Relaxed point defects in TaV3C (Pnma)

Each is one defect in a periodic cell, named by the atoms that it adds and removes. Nearby atoms may have rearranged, and its site needn't be the most stable one. Unless it was free, the lattice is the bulk crystal's, which may come from another functional.

Cu in place of one Ta atom (C16CuTa15V48), relaxed in r2SCAN:
80
Lattice="7.7123 -6.1297 0 7.7123 6.1297 0 0 0 10.2589" pbc="T T T"
Cu 1.058 0.769 0.054
Ta 9.029 -2.319 0.205
Ta 9.013 0.768 0.195
Ta 9.029 3.855 0.205
V 4.223 -2.307 0.82
V 11.935 -2.287 0.82
V 4.183 0.768 0.834
V 11.927 0.768 0.818
C 10.458 -0.762 1.334
C 10.459 2.298 1.334
C 10.549 -3.764 1.408
C 2.836 -0.83 1.408
V 6.527 -2.311 2.242
V 6.513 0.768 2.25
V 14.224 0.768 2.242
V 6.527 3.847 2.242
V 8.465 -3.852 2.357
V 8.464 -0.773 2.382
V 8.464 2.309 2.382
V 8.465 5.388 2.357
V 12.329 -0.761 2.746
V 12.329 2.297 2.746
V 4.632 -0.771 2.756
V 4.632 2.306 2.756
V 10.383 -2.284 2.907
V 2.673 0.768 2.864
V 10.372 0.768 2.893
V 10.383 3.82 2.907
C 6.61 -3.835 3.799
C 6.612 -0.767 3.805
C 14.322 -0.759 3.799
C 6.612 2.303 3.805
V 8.08 -5.362 4.287
V 8.074 -2.296 4.305
V 8.075 0.768 4.308
V 8.074 3.832 4.305
Ta 5.178 -2.298 4.944
Ta 12.892 0.768 4.939
Ta 5.178 3.834 4.944
Ta 5.182 0.768 4.951
Ta 10.268 -3.826 5.309
Ta 2.556 -0.768 5.31
Ta 10.267 -0.763 5.326
Ta 10.267 2.299 5.326
V 7.378 -3.831 5.957
V 7.372 -0.771 5.958
V 7.372 2.307 5.958
V 7.378 5.367 5.957
C 1.133 0.768 6.447
C 8.84 -2.294 6.456
C 8.829 0.768 6.468
C 8.84 3.83 6.456
V 5.055 -3.822 7.366
V 5.055 -0.765 7.384
V 12.768 -0.772 7.366
V 5.055 2.301 7.384
V 3.105 -2.291 7.525
V 10.818 -2.303 7.525
V 3.134 0.768 7.481
V 10.82 0.768 7.523
V 6.964 -5.362 7.85
V 6.973 -2.301 7.877
V 6.958 0.768 7.88
V 6.974 3.837 7.877
V 8.934 -3.841 8.02
V 1.222 -0.753 8.02
V 8.911 -0.766 8.033
V 8.912 2.301 8.033
C 4.96 -2.292 8.93
C 4.946 0.768 8.943
C 12.679 0.768 8.911
C 4.959 3.828 8.93
V 11.212 -0.759 9.437
V 11.212 2.295 9.437
V 3.446 -0.746 9.45
V 3.446 2.281 9.45
Ta 6.384 -3.827 10.042
Ta 14.096 -0.767 10.042
Ta 6.381 -0.766 10.072
Ta 6.381 2.302 10.072

Cu in place of one V atom (C16CuTa16V47), relaxed in r2SCAN:
80
Lattice="7.7123 -6.1297 0 7.7123 6.1297 0 0 0 10.2589" pbc="T T T"
Ta 9.03 -2.31 0.185
Ta 1.287 0.766 0.229
Ta 9.023 0.766 0.19
Ta 9.03 3.842 0.185
V 4.205 -2.285 0.814
V 11.917 -2.312 0.814
V 4.205 0.766 0.819
V 11.914 0.766 0.822
C 10.457 -3.837 1.326
C 2.745 -0.761 1.326
C 10.453 -0.771 1.324
C 10.453 2.304 1.324
V 14.219 0.766 2.243
V 6.506 -2.3 2.251
V 6.514 0.766 2.253
V 6.506 3.833 2.251
V 8.461 -3.828 2.396
V 8.458 -0.767 2.391
V 8.458 2.3 2.391
V 8.461 5.361 2.396
V 4.602 -0.763 2.743
V 12.314 -0.771 2.734
V 4.602 2.296 2.743
V 12.314 2.303 2.734
V 10.367 -2.299 2.881
V 2.653 0.766 2.896
V 10.365 0.766 2.888
V 10.367 3.832 2.881
C 6.589 -3.833 3.806
C 6.589 -0.767 3.812
C 14.301 -0.764 3.806
C 6.589 2.299 3.812
V 8.049 -5.363 4.311
V 8.054 -2.297 4.312
V 8.056 0.766 4.311
V 8.054 3.829 4.312
Ta 5.156 -2.297 4.949
Ta 5.161 0.766 4.944
Ta 12.869 0.766 4.937
Ta 5.156 3.83 4.949
Ta 10.236 -3.803 5.279
Ta 2.524 -0.794 5.279
Ta 10.255 -0.768 5.318
Ta 10.255 2.301 5.318
V 7.349 -3.824 5.96
V 7.356 -0.766 5.967
V 7.356 2.299 5.967
V 7.349 5.357 5.96
C 8.828 -2.309 6.463
C 1.04 0.766 6.453
C 8.827 0.766 6.461
C 8.828 3.841 6.463
Cu 3.129 0.766 7.269
V 5.062 -3.821 7.377
V 5.075 -0.756 7.403
V 12.774 -0.776 7.377
V 5.075 2.289 7.403
V 3.118 -2.302 7.503
V 10.83 -2.296 7.503
V 10.822 0.766 7.523
V 6.969 -5.363 7.884
V 6.977 -2.301 7.884
V 6.977 0.766 7.878
V 6.977 3.833 7.884
V 8.938 -3.861 8.025
V 8.925 -0.778 8.019
V 1.226 -0.736 8.025
V 8.925 2.31 8.019
C 4.971 -2.283 8.938
C 12.682 0.766 8.932
C 4.971 3.815 8.938
C 5.075 0.766 9.021
V 11.218 -0.774 9.429
V 3.497 -0.706 9.396
V 3.497 2.238 9.396
V 11.218 2.306 9.429
Ta 6.397 -3.83 10.074
Ta 6.418 -0.77 10.086
Ta 14.109 -0.767 10.074
Ta 6.418 2.302 10.086

Cu in place of one C atom (C15CuTa16V48), relaxed in r2SCAN:
80
Lattice="7.7123 -6.1297 0 7.7123 6.1297 0 0 0 10.2589" pbc="T T T"
Ta 9.019 -2.293 0.204
Ta 1.3 0.766 0.181
Ta 9.021 0.766 0.195
Ta 9.019 3.825 0.204
V 4.205 -2.3 0.825
V 11.917 -2.298 0.825
V 4.201 0.766 0.823
V 11.91 0.766 0.824
C 10.451 -3.83 1.334
C 2.739 -0.767 1.334
C 10.45 -0.762 1.332
C 10.45 2.294 1.332
V 6.505 -2.294 2.233
V 6.517 0.766 2.233
V 14.209 0.766 2.233
V 6.505 3.826 2.233
V 8.454 -3.83 2.381
V 8.455 -0.764 2.384
V 8.455 2.297 2.384
V 8.454 5.363 2.381
V 4.604 -0.762 2.728
V 12.307 -0.767 2.729
V 4.604 2.294 2.728
V 12.307 2.299 2.729
V 10.367 -2.294 2.881
V 2.655 0.766 2.896
V 10.363 0.766 2.888
V 10.367 3.826 2.881
C 6.573 -3.82 3.776
C 6.599 -0.764 3.789
C 14.286 -0.777 3.776
C 6.599 2.296 3.789
V 8.009 -5.363 4.248
V 8.072 -2.29 4.295
V 8.069 0.766 4.295
V 8.072 3.822 4.295
Ta 5.172 -2.288 4.919
Ta 5.186 0.766 4.931
Ta 12.878 0.766 4.927
Ta 5.172 3.821 4.919
Ta 10.35 -3.746 5.255
Ta 2.638 -0.851 5.255
Ta 10.257 -0.747 5.322
Ta 10.257 2.279 5.322
V 7.259 -3.714 5.934
V 7.373 -0.751 5.946
V 7.373 2.284 5.946
V 7.259 5.247 5.934
Cu 1.157 0.766 6.433
C 8.822 -2.285 6.469
C 8.835 0.766 6.455
C 8.822 3.817 6.469
V 5.053 -3.833 7.379
V 5.084 -0.768 7.378
V 12.766 -0.764 7.379
V 5.084 2.301 7.378
V 3.118 -2.306 7.516
V 10.831 -2.291 7.516
V 10.821 0.766 7.524
V 3.204 0.766 7.567
V 6.922 -5.363 7.907
V 6.964 -2.273 7.89
V 6.982 0.766 7.873
V 6.964 3.805 7.89
V 8.918 -0.747 8.018
V 8.918 2.28 8.018
V 8.899 -3.717 8.124
V 1.187 -0.881 8.124
C 4.972 -2.302 8.936
C 12.663 0.766 8.948
C 4.972 3.834 8.936
C 5.008 0.766 8.952
V 3.514 -0.772 9.443
V 11.212 -0.768 9.438
V 3.514 2.304 9.443
V 11.212 2.3 9.438
Ta 6.39 -3.831 10.079
Ta 6.402 -0.764 10.074
Ta 14.103 -0.766 10.079
Ta 6.402 2.296 10.074
